Relaxed surfaces of SrAlH5 (Pbcm)

Miller indices refer to the conventional cell with roughly a = 4.6 Å, b = 12.6 Å, c = 5.0 Å. A slab's termination, or an adsorbate's site, needn't be the most stable one. Unless it was free, the lattice is the bulk crystal's, which may come from another functional.

A (010) slab (4 Al, 20 H and 4 Sr atoms), relaxed in r2SCAN:
28
Lattice="4.633 0 0 0 5.0229 0 0 0 25.9225" pbc="T T F"
H 1.511 0.057 7.64
H 1.511 2.454 7.64
H 4.147 3.767 7.905
Sr 3.613 1.256 8.146
Al 1.08 3.767 8.6
H 2.396 3.767 9.6
H 0.274 0.01 9.833
H 0.274 2.502 9.833
H 2.432 1.256 10.087
Al 1.028 1.256 10.934
Sr 3.61 3.767 11.736
H 4.181 1.256 11.836
H 1.478 0.006 11.992
H 1.478 2.506 11.992
H 3.155 2.517 13.931
H 3.155 5.017 13.931
H 0.452 3.767 14.087
Sr 1.023 1.256 14.187
Al 3.605 3.767 14.989
H 2.201 3.767 15.835
H 4.359 2.521 16.089
H 4.359 5.013 16.089
H 2.237 1.256 16.323
Al 3.553 1.256 17.323
Sr 1.02 3.767 17.777
H 0.486 1.256 18.018
H 3.122 2.569 18.283
H 3.122 4.965 18.283

A (111) slab (16 Al, 80 H and 16 Sr atoms), relaxed in r2SCAN:
112
Lattice="6.8333 0 0 3.1412 12.9381 0 0 0 28.5496" pbc="T T F"
H 0.649 0.353 7.58
H 2.367 5.487 7.767
H 7.311 7.284 8.063
H 6.631 4.877 8.324
H 5.214 0.671 8.499
H 5.814 9.374 8.487
H 2.281 2.468 8.553
H 8.645 11.151 8.552
Al 9.639 12.449 8.593
H 4.29 11.306 8.697
Al 7.956 5.899 8.78
H 3.416 8.833 8.85
Sr 4.669 6.545 9.019
H 4.084 4.206 9.235
Sr 2.822 0.159 9.254
Sr 6.467 2.686 9.604
Al 4.601 9.809 9.585
H 2.268 6.754 9.812
Sr 7.893 8.921 9.801
Al 2.912 3.247 9.923
H 0.225 0.14 10.031
H 1.582 4.406 9.964
H 6.909 6.413 10.182
H 4.084 2.04 10.285
H 6.118 10.79 10.333
H 5.18 8.5 10.572
H 1.858 2.122 10.8
H 3.572 10.412 10.792
H 5.72 4.342 11.041
H 7.593 12.498 11.082
H 4.155 6.247 11.359
H 3.327 3.933 11.63
H 5.334 12.636 11.681
H 6.031 1.667 11.828
H 2.527 8.351 11.827
H 7.969 10.316 11.973
Al 6.526 11.412 11.95
Al 4.749 4.911 12.228
Sr 1.505 5.786 12.154
H 7.119 8.043 12.287
Sr 9.785 12.172 12.415
H 7.546 3.543 12.542
H 5.51 10.358 12.709
Sr 3.373 1.66 12.858
H 5.967 5.813 13.009
Sr 4.759 8.071 13.011
Al 8.343 8.909 13.1
Al 6.627 2.389 13.251
H 5.153 3.481 13.308
H 7.126 12.172 13.358
H 1.014 1.217 13.466
H 3.726 5.47 13.493
H 2.978 9.903 13.624
H 2.093 7.581 13.961
H 5.62 1.224 14.055
H 2.568 3.356 14.292
H 7.407 9.582 14.257
H 4.354 11.714 14.494
H 7.881 5.357 14.589
H 6.997 3.035 14.926
H 6.248 7.468 15.057
H 8.961 11.721 15.083
H 2.849 0.766 15.192
H 4.822 9.457 15.241
Al 3.347 10.549 15.299
Al 1.632 4.029 15.449
Sr 5.215 4.867 15.538
H 4.007 7.125 15.54
Sr 6.602 11.278 15.692
H 4.464 2.58 15.841
H 2.428 9.395 16.008
Sr 0.189 0.766 16.134
H 2.855 4.895 16.263
Al 5.225 8.027 16.321
Sr 8.469 7.152 16.395
Al 3.448 1.526 16.6
H 2.005 2.622 16.577
H 7.448 4.588 16.722
H 3.943 11.271 16.722
H 4.64 0.302 16.868
H 6.647 9.005 16.919
H 5.819 6.691 17.19
H 2.381 0.44 17.467
H 4.254 8.596 17.509
H 8.116 10.816 17.75
H 6.402 2.526 17.758
H 4.794 4.438 17.977
H 3.857 2.148 18.216
H 5.89 10.898 18.265
H 3.066 6.525 18.368
H 9.75 12.798 18.519
H 8.393 8.532 18.586
Al 7.063 9.691 18.627
Sr 2.082 4.017 18.749
H 7.707 6.184 18.737
Sr 3.507 10.252 18.946
Al 5.374 3.129 18.965
H 5.89 8.732 19.314
Sr 7.152 12.779 19.296
Sr 5.306 6.393 19.53
H 6.558 4.105 19.7
Al 2.019 7.039 19.77
H 5.684 1.632 19.852
Al 0.336 0.489 19.957
H 1.33 1.787 19.998
H 7.693 10.47 19.997
H 4.161 3.564 20.063
H 4.761 12.267 20.051
H 3.343 8.061 20.226
H 2.663 5.654 20.487
H 7.607 7.451 20.782
H 9.325 12.585 20.969

A (101) slab (16 Al, 80 H and 16 Sr atoms), relaxed in r2SCAN:
112
Lattice="6.8333 0 0 0 12.4819 0 0 0 29.6982" pbc="T T F"
H 4.332 10.989 7.41
H 5.938 0.845 7.824
H 1.039 2.619 7.974
H 2.072 11.638 8.245
Al 3.341 10.54 8.631
H 5.31 3.126 8.681
Sr 3.297 1.42 8.934
Al 6.612 2.014 8.874
H 2.363 9.268 8.948
H 4.849 9.452 9.07
Sr 6.506 11.341 9.115
H 6.349 7.489 9.366
H 0.986 5.371 9.552
H 0.921 0.912 9.652
H 2.762 3.543 9.725
H 3.959 7.125 9.863
H 3.92 11.521 9.852
H 5.566 1.134 10.08
Al 5.157 8.261 10.309
H 0.279 3.136 10.376
Sr 5.245 4.996 10.49
Al 1.623 4.284 10.668
Sr 1.621 7.482 10.732
H 6.669 9.368 10.759
H 1.332 11.18 11.016
H 2.873 0.971 11.249
H 2.809 5.346 11.31
H 4.118 9.143 11.328
H 4.422 2.934 11.407
H 5.74 7.25 11.596
H 5.897 11.513 11.573
H 0.576 5.076 11.826
Sr 0.228 1.266 12.143
H 2.047 3.14 12.115
Al 0.256 10.411 12.155
Al 3.481 2.056 12.429
Sr 3.504 11.273 12.426
H 1.692 9.339 12.472
H 4.702 0.971 12.922
H 4.737 5.257 12.895
H 3.074 7.396 12.851
H 6.25 3.264 13.12
H 6.081 9.59 13.167
H 0.877 11.51 13.298
H 0.842 7.233 13.367
H 2.467 1.164 13.504
H 3.86 3.13 13.852
Sr 2.068 5.047 13.902
Al 2.061 8.291 13.926
Sr 5.318 7.463 14.034
Al 5.324 4.202 14.084
H 3.533 9.374 14.162
H 4.922 11.352 14.537
H 6.6 0.986 14.588
H 6.537 5.271 14.616
H 1.277 2.992 14.825
H 1.12 9.233 14.873
H 2.631 7.226 15.11
H 2.693 11.512 15.082
H 4.309 5.111 15.161
H 5.697 3.133 15.536
Al 3.906 10.443 15.614
Sr 3.913 1.222 15.664
Al 0.336 2.05 15.772
H 5.37 9.371 15.846
Sr 0.329 11.288 15.796
H 6.763 7.405 16.194
H 1.555 0.992 16.331
H 1.52 5.269 16.4
H 3.149 3.349 16.531
H 2.98 9.505 16.578
H 6.156 1.155 16.847
H 4.528 7.212 16.776
H 4.494 11.498 16.803
H 0.705 3.098 17.227
Sr 5.726 5.032 17.272
Al 5.75 8.297 17.27
Al 2.141 4.17 17.544
Sr 2.169 7.507 17.556
H 0.35 9.381 17.583
H 1.821 11.317 17.872
H 3.49 1.009 18.102
H 3.333 5.272 18.125
H 4.809 9.175 18.291
H 5.112 2.902 18.37
H 6.357 7.212 18.449
H 6.421 11.587 18.388
H 1.065 4.939 18.682
H 2.561 3.127 18.939
Sr 0.775 1.241 18.966
Al 0.774 10.525 19.031
Sr 3.985 11.237 19.208
H 2.118 9.377 19.322
Al 4.073 2.02 19.389
H 3.664 7.375 19.618
H 5.271 0.884 19.835
H 5.31 5.28 19.846
H 1.476 7.153 20.046
H 6.469 9.784 19.973
H 1.411 11.612 20.146
H 2.881 1.248 20.332
H 4.381 3.211 20.628
Sr 2.724 5.1 20.583
H 0.034 3.027 20.75
Sr 5.933 7.661 20.764
Al 2.618 8.255 20.824
H 3.92 9.367 21.018
Al 5.889 4.299 21.067
H 0.325 5.397 21.454
H 1.358 8.86 21.724
H 3.292 7.086 21.874
H 4.898 4.749 22.288

A (001) slab (12 Al, 60 H and 12 Sr atoms), relaxed in r2SCAN:
84
Lattice="4.633 0 0 0 12.4819 0 0 0 30.4909" pbc="T T F"
H 3.957 12.049 7.583
H 1.893 5.638 7.821
H 0.645 3.159 7.964
H 3.694 9.363 8.094
Al 4.243 10.8 8.619
Al 1.303 4.458 8.84
H 1.231 10.739 8.869
H 4.485 5.344 9.054
Sr 3.785 1.619 9.162
Sr 1.173 7.544 9.242
H 2.693 3.618 9.265
H 3.685 11.56 9.986
H 3.416 7.324 10.096
H 1.579 1.033 10.168
H 1.675 5.428 10.287
H 0.448 3.193 10.431
H 0.024 9.356 10.402
H 2.337 9.235 11.14
Sr 3.737 5.059 11.387
Al 3.723 8.36 11.436
H 4.344 1.135 11.499
Al 1.184 2.079 11.543
H 2.638 2.856 11.64
H 0.524 7.341 11.589
Sr 1.111 11.229 11.576
H 3.095 7.301 12.596
H 3.284 11.507 12.65
H 1.609 0.923 12.726
H 0.4 3.067 12.846
H 1.664 5.238 12.832
H 4.447 9.373 12.769
H 2.213 9.571 13.746
Sr 3.667 1.218 13.975
Al 1.128 4.201 14.043
H 4.27 5.089 13.965
Sr 1.046 7.441 14.023
Al 3.602 10.433 13.957
H 0.451 11.358 14.026
H 2.488 3.293 14.238
H 3.165 7.199 15.17
H 4.349 9.356 15.196
H 3.08 11.495 15.169
H 1.553 0.987 15.322
H 0.284 3.126 15.295
H 1.468 5.283 15.321
H 2.145 9.189 16.253
Al 3.505 8.281 16.448
H 4.182 1.124 16.465
Al 1.031 2.048 16.533
Sr 3.587 5.041 16.468
H 0.363 7.393 16.526
Sr 0.966 11.264 16.516
H 2.42 2.911 16.745
H 4.233 9.415 17.644
H 0.186 3.109 17.722
H 2.969 7.244 17.658
H 1.349 0.975 17.841
H 3.024 11.558 17.765
H 1.538 5.181 17.895
Sr 3.522 1.253 18.915
H 4.109 5.141 18.902
H 1.995 9.626 18.851
Al 3.449 10.402 18.948
H 0.289 11.346 18.992
Al 0.91 4.122 19.055
Sr 0.896 7.423 19.104
H 2.296 3.247 19.351
H 4.609 3.126 20.089
H 4.185 9.289 20.06
H 2.958 7.054 20.204
H 3.054 11.449 20.323
H 1.217 5.158 20.395
H 0.948 0.922 20.505
Sr 3.46 4.938 21.249
H 1.94 8.864 21.225
Sr 0.848 10.863 21.329
H 0.148 7.138 21.437
H 3.402 1.743 21.622
Al 3.33 8.024 21.651
Al 0.39 1.682 21.872
H 0.939 3.119 22.397
H 3.988 9.323 22.527
H 2.74 6.844 22.67
H 0.676 0.433 22.908
